Relaxed surfaces of HfBaSi3O9 (P63)

Miller indices refer to the conventional cell with roughly a = 6.8 Å, c = 10.0 Å. A slab's termination, or an adsorbate's site, needn't be the most stable one. Unless it was free, the lattice is the bulk crystal's, which may come from another functional.

A (10-11) slab (4 Ba, 4 Hf, 36 O and 12 Si atoms), relaxed in r2SCAN with the first 22 atoms held:
56
Lattice="6.9152 0 0 3.4576 11.7992 0 0 0 25.6059" pbc="T T F"
O 2.597 3.125 10.849
Ba 3.458 8.301 10.874
Hf 3.458 1.31 11.389
O 5.089 2.448 11.999
O 2.882 5.582 11.988
Si 7.352 9.734 12.079
O 7.491 11.324 12.255
O 5.832 9.321 12.546
O 7.303 3.118 13.06
O 8.386 8.98 13.124
O 2.687 1.691 13.283
Si 5.675 3.092 13.338
O 4.228 7.531 13.384
O 5.176 4.577 13.694
Si 5.237 8.643 13.93
Si 1.678 2.708 13.991
Hf 3.458 5.69 13.969
O 2.315 4.071 14.552
Si 8.156 8.259 14.583
O 5.445 2.166 14.676
O 8.742 6.775 14.669
O 6.528 8.028 14.741
O 3.641 5.985 7.754
O 6.299 4.897 8.116
O 8.278 7.476 8.083
O 6.893 0.285 8.33
Si 2.167 6.167 8.323
O 8.079 10.412 8.275
Si 5.121 5.767 8.672
Hf 6.874 8.892 8.853
O 5.274 10.073 9.029
O 5.494 7.317 9.053
Si 8.941 11.518 9.069
Si 4.418 11.366 9.479
O 1.898 5.287 9.609
O 4.68 0.947 9.69
O 4.48 4.971 9.993
Ba 6.832 2.947 10.064
O 9.943 10.767 10.227
O 1.763 0.628 10.336
O 7.624 9.02 10.624
Si 3.04 4.649 10.725
O 4.553 9.858 14.697
O 1.085 1.774 15.204
O 8.64 9.352 15.637
Ba 6.915 11.74 15.583
Si 6.5 1.783 15.943
O 4.162 6.118 15.91
O 6.079 0.246 16.305
Ba 6.853 5.287 16.408
Hf 3.661 10.241 16.456
Si 3.188 6.929 16.908
O 6.425 2.939 16.998
O 5.216 10.999 17.129
O 3.741 8.359 17.283
O 1.969 6.254 17.569

A (10-12) slab (6 Ba, 6 Hf, 54 O and 18 Si atoms), relaxed in r2SCAN with the first 37 atoms held:
84
Lattice="6.9152 0 0 0 15.7104 0 0 0 29.3024" pbc="T T F"
Si 4.698 8.781 12.25
O 3.07 8.511 12.323
Ba 3.458 5.474 12.635
O 0.861 6.334 12.706
O 2.687 14.149 12.74
O 2.882 2.539 12.795
O 1.143 10.144 13.007
O 0.388 15.571 12.998
Si 5.675 15.455 13.253
O 5.197 9.384 13.652
Si 1.678 14.877 13.743
Ba 3.458 11.807 13.927
O 5.176 1.03 14.076
Si 0.437 6.431 14.244
O 5.445 14.141 14.212
O 5.832 5.887 14.55
O 1.083 13.629 14.647
O 2.315 0.27 14.721
Hf 3.458 1.991 14.702
Hf 0 9.846 14.702
O 4.228 3.922 14.754
O 6.054 11.737 14.788
O 0.575 7.875 14.933
O 1.471 5.376 14.984
Si 6.478 13.239 15.133
Si 5.237 4.793 15.635
O 1.827 2.785 15.719
O 1.631 10.72 15.651
Si 1.24 4.216 16.125
O 6.528 3.946 16.198
Ba 0 0.908 16.511
O 4.318 1.768 16.582
O 6.145 9.583 16.616
O 6.34 13.684 16.67
O 4.601 5.579 16.882
O 3.845 11.005 16.874
Si 2.217 10.889 17.128
O 2.012 3.778 7.896
Ba 0.776 1.786 8.303
O 6.003 3.307 8.803
Si 2.309 4.324 9.338
O 3.768 12.606 9.633
O 3.847 4.737 9.688
O 1.48 5.596 9.93
Si 5.181 3.824 10.037
O 2.033 2.987 10.362
Si 3.97 11.378 10.735
O 2.84 0.476 10.758
O 0.888 8.462 10.846
O 4.587 2.525 10.868
Hf 0.089 6.578 10.926
O 2.466 10.729 10.929
Hf 3.669 14.232 11.031
O 5.908 4.86 11.065
O 4.862 9.996 11.057
Si 3.074 2.04 11.236
Si 1.814 9.44 11.72
O 5.304 7.377 11.803
O 5.163 15.192 11.751
O 4.468 12.451 11.87
O 1.67 4.947 17.514
Si 5.122 10.298 17.64
Ba 0.195 7.551 17.659
O 2.123 9.314 17.859
Si 3.823 1.785 18.131
O 1.563 11.958 18.132
O 4.497 14.017 18.241
O 2.346 1.143 18.287
Hf 3.38 5.218 18.364
O 4.661 8.906 18.435
Hf 6.473 13.299 18.577
O 3.846 3.362 18.685
O 5.674 11.358 18.717
O 0.842 14.82 18.752
O 4.876 0.858 18.991
O 2.918 7.071 19.079
Si 3.142 8.738 19.079
Si 4.516 15.032 19.51
Si 1.685 0.25 19.609
Ba 3.3 12.209 20.144
O 3.03 15.087 20.19
O 2.96 9.623 20.354
O 5.582 14.114 20.353
O 0.945 1.167 20.587

A (10-13) slab (8 Ba, 8 Hf, 72 O and 24 Si atoms), relaxed in r2SCAN with the first 55 atoms held:
112
Lattice="6.9152 0 0 3.4576 20.6431 0 0 0 29.921" pbc="T T F"
O 6.145 1.869 12.35
O 4.228 12.089 12.407
Si 7.352 14.649 12.378
O 5.197 17.661 12.35
O 5.832 14.058 12.576
O 3.845 3.217 12.87
O 8.386 13.473 12.907
Si 2.217 3.055 13.098
O 1.827 10.791 13.142
Ba 3.458 19.989 13.076
O 6.34 5.886 13.173
O 7.491 15.938 13.325
Si 5.237 12.779 13.436
Si 5.135 2.396 13.471
Hf 6.915 17.917 13.468
Ba 6.915 8.799 13.567
O 1.987 1.584 13.794
O 4.318 9.63 13.799
O 6.528 11.841 13.831
Si 8.156 12.12 13.809
O 6.054 19.759 13.908
O 4.541 1 14.124
O 1.718 4.163 14.148
Si 3.02 0.526 14.529
O 5.772 3.296 14.639
O 8.546 18.598 14.565
O 4.601 13.317 14.809
Hf 6.915 4.99 14.943
Si 3.895 9.437 15.328
O 8.654 12.449 15.3
O 6.145 17.3 15.299
O 7.685 6.877 15.357
O 2.375 8.846 15.526
O 3.845 18.648 15.819
O 4.928 8.261 15.856
Ba 6.915 14.777 16.025
Si 9.132 18.486 16.048
O 2.882 0.674 16.122
O 5.284 5.579 16.091
O 4.033 10.726 16.275
Si 1.78 7.567 16.386
Hf 3.458 12.705 16.418
Si 5.135 17.827 16.421
Ba 3.458 3.587 16.517
O 0.861 4.418 16.748
O 8.902 17.015 16.743
O 3.07 6.629 16.78
Si 4.698 6.908 16.759
O 2.597 14.547 16.857
O 4.541 16.431 17.074
O 8.634 19.594 17.097
O 5.089 13.386 17.514
Si 3.02 15.957 17.479
O 5.772 18.727 17.588
O 8.058 8.105 17.758
O 3.675 19.78 7.96
Ba 4.254 6.123 8.567
O 5.486 8.131 8.591
Ba 9.175 15.973 9.204
O 2.487 7.436 9.324
O 7.899 18.069 9.427
Si 3.759 20.328 9.418
O 0.6 1.346 9.521
O 4.669 16.779 9.742
Si 5.759 8.485 10.096
O 9.249 20.304 10.314
O 7.313 8.78 10.498
O 4.78 19.511 10.461
Si 1.697 7.766 10.64
Si 8.538 18.828 10.636
Hf 6.907 2.68 10.748
O 6.098 4.536 10.686
O 4.927 9.644 10.853
O 7.745 14.944 10.877
Si 4.555 17.875 10.865
O 5.427 7.055 10.978
O 7.966 6.358 11.232
O 9.833 17.943 11.232
Si 6.445 5.907 11.546
O 1.607 3.172 11.626
O 2.469 8.506 11.858
O 7.742 19.04 12.018
Hf 3.518 10.246 12.102
Hf 6.791 20.464 17.784
O 5.971 3.13 18.04
Si 7.307 4.036 18.237
O 5.09 7.373 18.259
O 2.775 12.074 18.375
O 1.788 0.615 18.775
O 4.654 0.92 18.791
O 7.341 13.257 18.77
Si 5.743 12.941 18.898
O 1.574 3.191 18.958
Ba 3.594 9.745 18.996
O 7.122 5.438 19.1
Hf 6.833 7.346 19.098
O 2.956 16.008 19.122
O 5.651 11.338 19.261
Ba 10.158 19.872 19.259
Si 5.294 2.346 19.396
Si 8.574 12.459 19.463
Si 1.462 1.837 19.943
O 4.309 3.363 19.995
O 6.678 1.688 20.067
O 8.1 11.037 20.119
O 5.16 13.905 20.085
O 6.513 8.966 20.163
Hf 3.545 14.805 20.528
Si 6.536 10.583 20.566
O 9.158 13.428 20.635
O 2.145 1.469 21.262
O 5.893 10.982 21.892

A (10-13) slab (8 Ba, 8 Hf, 72 O and 24 Si atoms), relaxed in r2SCAN with the first 55 atoms held:
112
Lattice="6.9152 0 0 3.4576 20.6431 0 0 0 29.921" pbc="T T F"
O 6.145 1.869 12.35
O 4.228 12.089 12.407
Si 7.352 14.649 12.378
O 5.197 17.661 12.35
O 5.832 14.058 12.576
O 3.845 3.217 12.87
O 8.386 13.473 12.907
Si 2.217 3.055 13.098
O 1.827 10.791 13.142
Ba 3.458 19.989 13.076
O 6.34 5.886 13.173
O 7.491 15.938 13.325
Si 5.237 12.779 13.436
Si 5.135 2.396 13.471
Hf 6.915 17.917 13.468
Ba 6.915 8.799 13.567
O 1.987 1.584 13.794
O 4.318 9.63 13.799
O 6.528 11.841 13.831
Si 8.156 12.12 13.809
O 6.054 19.759 13.908
O 4.541 1 14.124
O 1.718 4.163 14.148
Si 3.02 0.526 14.529
O 5.772 3.296 14.639
O 8.546 18.598 14.565
O 4.601 13.317 14.809
Hf 6.915 4.99 14.943
Si 3.895 9.437 15.328
O 8.654 12.449 15.3
O 6.145 17.3 15.299
O 7.685 6.877 15.357
O 2.375 8.846 15.526
O 3.845 18.648 15.819
O 4.928 8.261 15.856
Ba 6.915 14.777 16.025
Si 9.132 18.486 16.048
O 2.882 0.674 16.122
O 5.284 5.579 16.091
O 4.033 10.726 16.275
Si 1.78 7.567 16.386
Hf 3.458 12.705 16.418
Si 5.135 17.827 16.421
Ba 3.458 3.587 16.517
O 0.861 4.418 16.748
O 8.902 17.015 16.743
O 3.07 6.629 16.78
Si 4.698 6.908 16.759
O 2.597 14.547 16.857
O 4.541 16.431 17.074
O 8.634 19.594 17.097
O 5.089 13.386 17.514
Si 3.02 15.957 17.479
O 5.772 18.727 17.588
O 8.058 8.105 17.758
O 3.683 19.78 7.957
Ba 4.253 6.125 8.561
O 5.478 8.134 8.588
Ba 9.184 15.966 9.198
O 2.476 7.424 9.312
O 7.894 18.049 9.435
Si 3.756 20.326 9.418
O 0.59 1.343 9.525
O 4.67 16.775 9.744
Si 5.756 8.488 10.093
O 9.243 20.292 10.303
O 7.313 8.779 10.487
O 4.777 19.507 10.458
Si 1.694 7.764 10.631
Si 8.536 18.817 10.637
Hf 6.907 2.686 10.75
O 6.094 4.536 10.689
O 4.928 9.649 10.85
O 7.745 14.942 10.875
Si 4.554 17.872 10.865
O 5.424 7.057 10.975
O 7.962 6.359 11.23
O 9.833 17.939 11.236
Si 6.442 5.911 11.546
O 1.61 3.169 11.625
O 2.473 8.505 11.842
O 7.744 19.039 12.02
Hf 3.519 10.242 12.107
Hf 6.809 20.457 17.78
O 5.974 3.15 18.087
Si 7.338 4.023 18.241
O 5.112 7.359 18.273
O 2.712 12.079 18.536
O 1.833 0.562 18.844
O 4.67 0.924 18.787
Si 5.764 12.848 18.843
O 7.321 13.344 18.786
O 1.611 3.135 18.911
O 5.817 11.207 18.99
O 7.214 5.405 19.134
Hf 6.875 7.301 19.074
O 2.998 16.023 19.117
Ba 10.177 19.834 19.241
Si 5.325 2.326 19.43
Ba 3.43 9.81 19.551
Si 8.512 12.58 19.582
Si 1.494 1.823 19.954
O 6.717 1.645 20.064
O 4.368 3.318 20.111
O 5.112 13.617 20.132
O 7.054 8.915 20.185
Si 6.478 10.45 20.375
O 7.911 11.306 20.455
Hf 3.63 14.784 20.483
O 9.091 13.592 20.722
O 2.173 1.56 21.301
O 5.207 10.381 21.291

A (11-23) slab (10 Ba, 10 Hf, 90 O and 30 Si atoms), relaxed in r2SCAN with the first 49 atoms held:
140
Lattice="11.9774 0 0 5.9887 14.5242 0 0 0 28.032" pbc="T T F"
Si 10.445 1.634 11.801
O 3.591 1.329 11.932
Si 9.67 8.547 12.143
Si 5.214 1.248 12.178
O 5.936 6.69 12.233
Hf 5.989 4.623 12.454
Si 2.308 0.675 12.74
Si 6.764 7.973 12.705
O 8.386 7.726 12.781
O 5.661 2.626 12.871
Ba 9.981 5.098 12.938
Si 13.51 7.588 13.082
O 5.467 0.002 13.233
O 10.653 2.2 13.289
O 10.325 9.47 13.281
O 6.041 12.857 13.306
O 3.069 7.08 13.414
O 1.652 1.795 13.686
O 13.302 9.064 13.679
Hf 11.977 10.65 13.664
O 8.908 14.03 13.72
O 7.427 4.975 13.913
O 12.499 6.584 13.9
O 4.602 4.91 13.977
O 10.539 12.103 14.045
O 13.364 12.167 13.982
O 6.316 8.639 14.096
Ba 7.985 11.125 14.148
Si 10.445 13.688 14.221
O 15.568 13.384 14.352
Si 3.681 6.078 14.563
Si 17.191 13.303 14.598
O 11.925 4.221 14.653
Hf 11.977 2.153 14.874
Si 12.753 5.504 15.125
O 2.398 5.256 15.201
Si 14.285 12.73 15.161
O 11.65 0.157 15.292
Ba 3.992 2.628 15.358
Si 7.521 5.119 15.502
O 4.337 7 15.702
O 12.03 10.388 15.726
O 5.467 12.057 15.653
O 10.653 14.255 15.709
O 9.058 4.611 15.834
O 7.313 6.595 16.099
Hf 5.989 8.181 16.084
O 14.897 11.561 16.14
O 13.63 13.85 16.106
O 13.233 14.316 8.069
Ba 9.566 9.506 8.169
O 4.35 0.176 8.439
O 14.922 12.178 8.414
Si 13.496 12.841 8.428
O 12.205 3.734 8.511
O 4.439 5.588 8.567
O 10.457 7.383 8.722
O 13.321 6.396 8.821
Hf 5.847 1.245 8.907
O 4.62 2.824 8.924
O 4.125 9.754 9.005
O 7.468 2.559 9.112
O 7.406 10.119 9.114
O 12.367 11.979 9.148
Ba 2.287 1.211 9.166
O 6.959 13.203 9.24
Si 13.196 4.885 9.25
O 5.98 14.153 9.281
Si 4.2 4.306 9.44
O 2.523 4.05 9.624
Si 15.585 11.087 9.592
O 9.651 3.957 9.678
O 12.037 9.433 9.663
Si 11.205 3.692 9.814
Hf 11.874 7.408 9.954
Ba 4.131 7.518 10.156
Si 8.301 3.191 10.288
Si 12.633 10.761 10.313
O 12.001 4.996 10.511
O 14.233 10.859 10.539
O 16.452 12.042 10.558
O 11.47 2.392 10.743
Si 7.516 10.117 10.679
O 6.024 0.796 10.859
O 4.687 4.553 10.962
O 9.067 9.517 10.979
Hf 6.059 13.115 11.199
O 8.933 2.004 11.283
O 7.654 4.265 11.293
O 13.413 7.53 11.492
O 6.528 9.071 11.505
O 7.372 11.516 11.487
O 1.399 0.13 11.558
O 10.636 7.382 11.614
O 10.536 0.039 11.731
O 12.03 11.247 11.702
Ba 14.086 13.591 11.877
O 6.485 4.098 16.257
O 1.357 2.438 16.49
O 10.623 2.516 16.463
Ba 13.81 8.621 16.484
O 12.401 6.16 16.559
O 7.427 9.548 16.596
Si 16.403 11.398 16.687
O 9.612 10.85 16.869
Si 9.513 3.535 16.967
O 4.675 9.815 16.996
Si 11.256 10.833 17.066
O 5.72 1.834 17.254
O 8.258 2.608 17.419
O 10.087 7.125 17.411
Hf 12.031 14.211 17.468
Si 6.663 3.089 17.592
Si 8.416 10.149 17.702
O 11.755 12.184 17.704
Ba 9.55 0.314 17.82
O 11.505 9.47 18.027
Si 1.217 2.695 18.063
O 16.645 12.227 18.069
Hf 11.448 5.722 18.245
O 5.703 7.874 18.182
O 9.935 4.457 18.255
Si 10.475 8.28 18.47
O 2.782 2.271 18.591
O 12.74 4.14 18.565
Si 4.565 8.945 18.608
O 7.604 11.286 18.567
O 7.409 0.009 18.73
O 15.043 8.561 18.69
Ba 7.604 6.173 18.834
O 9.041 9.069 18.79
O 12.273 1.501 18.875
O 6.543 4.002 18.877
O 10.368 14.466 18.891
Si 3.078 0.741 19.011
Hf 5.972 11.746 19.419
O 11.223 7.284 19.552
O 5.168 9.998 19.726
Si 0.968 0.496 20.012
O 6.166 13.612 20.171

A (10-14) slab (10 Ba, 10 Hf, 90 O and 30 Si atoms), relaxed in r2SCAN with the first 52 atoms held:
140
Lattice="6.9152 0 0 0 26.0229 0 0 0 27.4995" pbc="T T F"
Ba 3.458 19.072 11.613
Hf 0 3.958 11.769
Hf 0 16.97 11.769
O 0.388 22.942 11.848
Si 5.675 22.755 12.056
O 0.77 5.786 12.394
O 6.054 18.75 12.414
Si 1.678 22.058 12.352
O 2.882 25.56 12.451
O 4.601 12.247 12.579
O 5.445 21.215 12.581
Si 3.895 8.333 12.655
O 2.375 7.723 12.784
O 1.083 20.597 12.843
O 1.631 17.522 12.935
O 5.284 4.414 12.976
O 4.928 7.105 13.047
O 1.739 11.329 12.969
Ba 3.458 2.386 13.173
Si 6.478 20.08 13.191
O 5.176 23.737 13.225
O 0.861 3.186 13.497
Si 1.78 6.355 13.494
O 6.145 16.149 13.518
O 2.315 22.82 13.614
O 4.033 9.507 13.742
O 3.07 5.379 13.78
Si 4.698 5.658 13.79
Ba 0 13.56 13.953
Hf 3.458 11.457 14.109
Hf 3.458 24.468 14.109
O 3.845 17.429 14.187
Si 2.217 17.243 14.396
O 4.228 0.274 14.733
Si 5.135 16.545 14.692
O 2.597 13.237 14.754
O 6.34 20.047 14.791
O 1.143 6.734 14.919
O 1.987 15.702 14.92
Si 0.437 2.82 14.995
O 5.832 2.211 15.124
O 4.541 15.084 15.183
O 5.197 5.816 15.308
O 5.089 12.009 15.275
O 1.827 24.924 15.316
O 1.471 1.592 15.386
Si 3.02 14.568 15.531
Ba 0 22.896 15.513
O 1.718 18.224 15.564
Si 5.237 0.843 15.834
O 4.318 23.696 15.837
O 2.687 10.636 15.857
O 6.543 4.426 7.303
O 1.959 17.261 7.875
O 5.37 15.038 8.045
O 4.538 17.617 7.98
O 4.537 22.85 8.016
Si 3.135 18.351 8.153
O 4.994 8.747 8.27
Ba 6.825 6.862 8.375
O 1.543 22.409 8.398
Si 6.846 3.476 8.513
Ba 3.735 13.242 8.485
O 1.499 2.951 8.582
O 2.235 7.979 8.711
O 6.089 1.996 8.821
Ba 6.639 23.987 8.828
Si 4.874 16.251 8.899
O 3.045 19.694 8.882
O 1.014 14.848 9.129
Si 1.838 16.265 9.22
O 3.363 15.749 9.449
Hf 3.188 22.587 9.361
Hf 3.53 9.19 9.466
O 3.838 2.684 9.772
Si 2.253 2.451 9.902
O 6.584 4.415 9.865
O 4.353 11.302 9.953
O 2.586 24.394 10.023
Si 5.121 1.752 10.097
O 5.583 16.782 10.247
O 4.549 0.216 10.338
O 2.025 0.876 10.295
O 5.871 13.314 10.394
Si 0.466 13.97 10.438
O 1.441 17.3 10.357
O 1.95 10.16 10.454
O 1.509 12.729 10.627
O 5.016 23.009 10.639
Si 3.028 25.703 10.806
Si 5.273 11.893 11.121
O 1.825 3.274 11.214
O 4.317 8.652 11.179
O 2.703 21.613 11.208
Si 1.291 11.226 11.388
O 5.774 2.228 11.497
O 6.59 11.044 11.49
O 0.546 14.947 11.695
Ba 3.332 8.184 15.849
O 5.811 17.238 15.954
Si 1.184 0.14 16.053
O 6.496 25.866 16.126
O 0.597 3.957 16.174
Hf 0.035 5.835 16.279
O 0.423 11.887 16.508
Hf 0.055 18.783 16.581
Si 5.717 11.831 16.737
O 5.937 7.765 17.037
Si 1.707 11.061 17.068
O 2.804 14.558 17.12
O 0.549 20.8 17.196
O 4.619 1.245 17.284
Si 3.799 23.263 17.291
O 5.45 10.296 17.398
O 2.281 22.668 17.353
O 1.78 6.512 17.466
O 1.652 0.36 17.608
O 1.086 9.559 17.577
O 5.061 19.19 17.727
O 4.805 21.97 17.667
Si 6.479 9.158 17.845
O 5.271 12.875 17.859
Si 4.299 20.496 17.963
O 0.811 18.054 18.168
O 2.342 11.765 18.346
Ba 2.944 17.106 18.311
Si 1.505 21.461 18.302
O 6.252 5.601 18.35
Hf 3.409 0.246 18.471
O 3.983 24.365 18.459
Si 2.679 5.987 18.626
Si 5.586 7.016 18.555
Hf 3.492 13.444 18.572
O 2.846 20.41 18.584
O 3.975 6.936 18.789
Ba 0.994 2.695 19.044
O 6.197 8.356 19.288
O 2.459 4.74 19.485
O 3.415 14.782 19.813
O 2.885 1.375 19.869

A (10-14) slab (10 Ba, 10 Hf, 90 O and 30 Si atoms), relaxed in r2SCAN with the first 68 atoms held:
140
Lattice="6.9152 0 0 0 26.0229 0 0 0 29.8711" pbc="T T F"
O 4.601 12.247 12.223
O 5.445 21.215 12.225
Si 3.895 8.333 12.299
O 2.375 7.723 12.428
O 1.083 20.597 12.487
O 5.284 4.414 12.62
O 1.739 11.329 12.613
O 1.631 17.522 12.579
O 4.928 7.105 12.691
Ba 3.458 2.386 12.817
Si 6.478 20.08 12.835
O 5.176 23.737 12.869
O 0.861 3.186 13.141
Si 1.78 6.355 13.138
O 6.145 16.149 13.162
O 2.315 22.82 13.258
O 3.07 5.379 13.424
Si 4.698 5.658 13.434
O 4.033 9.507 13.386
Ba 0 13.56 13.597
Hf 3.458 11.457 13.752
O 3.845 17.429 13.831
Hf 3.458 24.468 13.752
Si 2.217 17.243 14.04
Si 5.135 16.545 14.336
O 4.228 0.274 14.377
O 2.597 13.237 14.398
O 6.34 20.047 14.435
Si 0.437 2.82 14.638
O 1.143 6.734 14.563
O 1.987 15.702 14.564
O 5.832 2.211 14.768
O 4.541 15.084 14.826
O 5.089 12.009 14.919
O 1.471 1.592 15.03
O 5.197 5.816 14.952
O 1.827 24.924 14.96
Si 3.02 14.568 15.175
O 1.718 18.224 15.208
Ba 0 22.896 15.157
Si 5.237 0.843 15.478
O 2.687 10.636 15.501
O 4.318 23.696 15.481
O 5.772 17.307 15.598
O 0.575 3.994 15.726
Si 1.24 0.145 15.774
O 6.528 25.889 15.763
Ba 3.458 8.047 15.937
Hf 0 5.944 16.092
Hf 0 18.956 16.092
O 0.388 11.916 16.171
Si 5.675 11.73 16.379
O 6.054 7.724 16.737
Si 1.678 11.033 16.675
O 0.77 20.784 16.717
O 2.882 14.534 16.774
O 4.601 1.221 16.902
O 5.445 10.19 16.904
Si 3.895 23.33 16.978
O 2.375 22.721 17.108
O 1.083 9.572 17.166
O 1.739 0.304 17.292
O 1.631 6.496 17.259
O 5.284 19.411 17.299
O 4.928 22.103 17.37
Si 6.478 9.055 17.515
O 5.176 12.712 17.548
Ba 3.458 17.383 17.496
Ba 0.372 25.697 8.032
O 1.615 1.787 8.072
O 5.618 1.363 8.416
O 0.399 13.826 8.426
Ba 5.948 9.698 9.274
Si 2.009 2.517 9.413
O 3.61 2.873 9.493
O 4.656 11.85 9.473
Si 4.832 1.784 9.708
O 1.958 25.004 9.731
Ba 4.349 20.684 9.793
O 1.186 3.83 9.895
O 1.723 10.637 9.888
Si 0.438 14.199 9.94
O 5.194 22.852 10.176
O 0.663 15.826 10.276
O 4.157 0.466 10.434
O 2.521 21.691 10.687
Si 2.61 26.006 10.735
O 1.826 1.482 10.751
O 4.319 8.785 10.837
Si 5.293 12.412 10.791
O 5.918 13.959 10.793
O 5.696 2.467 10.917
O 1.491 13.305 10.887
O 6.615 11.466 11.116
Si 1.34 11.629 11.057
Hf 0.024 3.931 11.486
Hf 0.056 17.04 11.639
Si 5.725 22.813 11.66
O 0.403 23.009 11.702
O 6.098 18.799 11.862
Si 1.684 22.058 11.965
O 0.749 5.692 12.128
O 2.692 25.616 12.321
O 0.978 18.157 17.73
Si 1.796 21.333 17.786
O 6.237 5.104 17.962
O 2.319 11.732 17.994
Ba 0.174 2.751 18.147
O 3.057 20.347 18.061
Si 4.653 20.656 18.062
O 4.028 24.527 18.095
Hf 3.433 0.376 18.176
Hf 3.318 13.45 18.322
O 3.885 6.223 18.493
Si 2.282 5.93 18.603
O 6.149 16.402 18.62
O 2.162 4.301 18.85
Si 0.438 17.409 19.032
Si 5.122 5.354 19.089
O 6.396 8.954 19.153
O 1.087 21.515 19.256
O 3.011 1.838 19.394
O 4.646 3.856 19.545
O 1.803 14.024 19.502
O 4.665 14.288 19.531
O 5.127 20.815 19.618
O 1.648 16.575 19.695
Ba 6.688 12.634 19.764
O 1.716 6.781 19.878
Si 3.092 3.395 20.011
Si 5.344 15.736 19.972
O 0.084 18.604 20.122
O 4.331 16.858 20.31
O 5.705 6.175 20.366
Hf 0.071 7.585 20.405
Hf 6.83 20.451 20.368
Si 1.476 15.231 20.678
O 6.679 15.118 20.772
O 2.575 3.601 21.431
O 2.171 14.942 22.006

A (11-22) slab (8 Ba, 8 Hf, 72 O and 24 Si atoms), relaxed in r2SCAN with the first 45 atoms held:
112
Lattice="11.9774 0 0 0 12.2954 0 0 0 26.9433" pbc="T T F"
O 4.337 0.997 11.402
Hf 5.989 2.23 11.544
Si 4.456 5.318 11.492
Hf 0 8.378 11.544
O 4.55 3.729 11.632
O 7.375 3.78 11.557
Si 7.521 11.409 11.577
O 9.58 5.046 11.681
O 7.313 0.678 11.871
Ba 1.996 2.791 11.926
Si 11.202 5.015 11.938
Ba 3.992 8.938 11.926
O 9.058 10.976 12.002
O 11.65 6.502 12.347
O 0.328 0.343 12.364
Si 8.296 4.563 12.602
O 6.511 10.585 12.577
O 4.664 6.167 12.84
O 1.439 9.01 12.906
O 10.591 8.959 12.981
O 11.455 4.001 13.218
O 7.641 5.848 13.309
Si 9.67 10.219 13.326
O 6.041 2.379 13.618
O 8.908 3.61 13.793
O 5.936 8.416 13.779
Si 6.764 9.767 13.99
O 8.386 9.54 14.113
O 10.325 11.348 14.26
Hf 0 0.285 14.403
O 1.386 1.835 14.416
Si 10.445 3.374 14.351
Hf 5.989 6.433 14.403
Si 1.533 9.464 14.436
O 10.539 1.784 14.491
O 3.591 3.102 14.54
O 1.324 11.029 14.73
Ba 7.985 0.846 14.784
Si 5.214 3.07 14.797
Ba 9.981 6.994 14.784
O 3.069 9.031 14.861
O 5.661 4.558 15.206
O 6.316 10.694 15.223
O 0.522 8.64 15.435
Si 2.308 2.619 15.461
O 10.213 8.778 7.537
O 6.192 11.981 7.771
O 6.269 6.104 7.934
O 8.663 0.626 8.271
O 10.251 3.464 8.315
O 10.538 6.085 8.364
Si 7.148 0.764 8.512
O 1.345 5.819 8.635
Si 10.503 7.639 8.551
Si 1.44 1.166 8.664
O 1.215 2.739 8.677
Hf 11.843 4.341 8.727
O 3.705 7.013 8.83
Hf 5.904 10.337 8.885
Ba 10.2 10.973 8.94
Ba 8.092 4.514 8.953
Si 5.334 6.804 8.971
O 2.974 0.785 9.151
O 5.77 8.433 9.174
O 6.466 1.871 9.418
Si 2.35 6.536 9.638
O 0.469 0.363 9.739
O 10.598 8.163 10.046
O 7.365 10.934 10.024
O 4.488 10.989 9.986
O 5.495 6.016 10.42
O 1.67 7.808 10.415
Si 3.584 12.278 10.435
O 11.975 4.333 10.713
O 11.954 10.379 10.846
O 2.934 5.543 10.856
Si 0.744 11.744 11.127
O 2.372 11.513 11.197
O 10.656 4.22 15.697
O 7.506 6.997 15.705
O 4.574 7.063 15.855
O 5.56 1.986 15.978
O 1.517 3.847 16.071
Si 3.735 8.362 16.229
O 11.809 0.29 16.462
O 3.012 1.578 16.552
O 11.849 6.456 16.578
Si 0.788 7.813 16.831
O 8.015 11.843 16.819
O 2.369 7.893 17.107
O 4.441 9.518 17.102
Si 4.577 1.566 17.253
Si 7.602 7.377 17.303
Hf 6.21 10.626 17.27
Hf 0.025 4.218 17.448
O 9.344 7.341 17.471
O 7.24 8.961 17.452
Ba 2.243 11.417 17.494
O 4.896 12.28 17.536
Si 11.518 0.797 18.003
O 11.475 2.416 18.026
Si 10.8 6.877 17.97
Ba 4.515 5.131 18.078
O 11.826 8.201 18.136
O 6.785 6.402 18.223
O 1.684 4.846 18.299
Si 8.551 11.916 18.304
O 4.674 2.663 18.361
O 9.954 0.277 18.522
O 10.902 5.5 18.722
O 0.606 0.097 18.933
O 7.403 11.273 19.139

A (0001) slab (4 Ba, 4 Hf, 36 O and 12 Si atoms), relaxed in r2SCAN with the first 30 atoms held:
56
Lattice="6.9152 0 0 -3.4576 5.9887 0 0 0 35.4546" pbc="T T F"
Hf 0 0 12.305
Ba 0 3.992 12.983
O 0.77 1.439 13.594
O -2.597 4.602 13.594
O 1.827 5.936 13.594
O 3.07 0.522 14.711
O 4.928 2.398 14.711
O 2.375 3.069 14.711
Si 4.698 0.775 14.83
Si 1.78 1.533 14.83
Si 3.895 3.681 14.83
O 5.197 0.328 16.289
O 1.143 1.324 16.289
O 4.033 4.337 16.289
Hf 0 0 17.388
Ba 3.458 1.996 18.066
O 1.631 0.052 18.677
O 6.054 1.386 18.677
O 2.687 4.55 18.677
O 1.083 2.92 19.794
O -1.471 3.591 19.794
O 0.388 5.467 19.794
Si -0.437 2.308 19.913
Si 1.678 4.456 19.913
Si -1.24 5.214 19.913
O -0.575 1.652 21.372
O 2.315 4.664 21.372
O -1.739 5.661 21.372
Hf 0 0 22.471
Ba 0 3.992 23.15
Ba 3.458 1.996 8.214
O 1.719 0.131 8.544
O 5.942 1.423 8.544
O 2.712 4.434 8.544
O 1.067 2.911 9.728
O -1.471 3.609 9.728
O 0.403 5.458 9.728
Si -0.456 2.29 9.768
Si 1.702 4.449 9.768
Si -1.246 5.239 9.768
O -0.595 1.643 11.249
O 2.332 4.652 11.249
O -1.737 5.682 11.249
O 0.761 1.452 23.797
O -2.581 4.604 23.797
O 1.82 5.922 23.797
O 3.038 0.523 24.9
O 4.943 2.369 24.9
O 2.392 3.096 24.9
Si 4.655 0.764 25.003
Si 1.792 1.575 25.003
Si 3.925 3.65 25.003
O 5.149 0.265 26.471
O 1.112 1.397 26.471
O 4.111 4.327 26.471
Hf 0 0 27.18
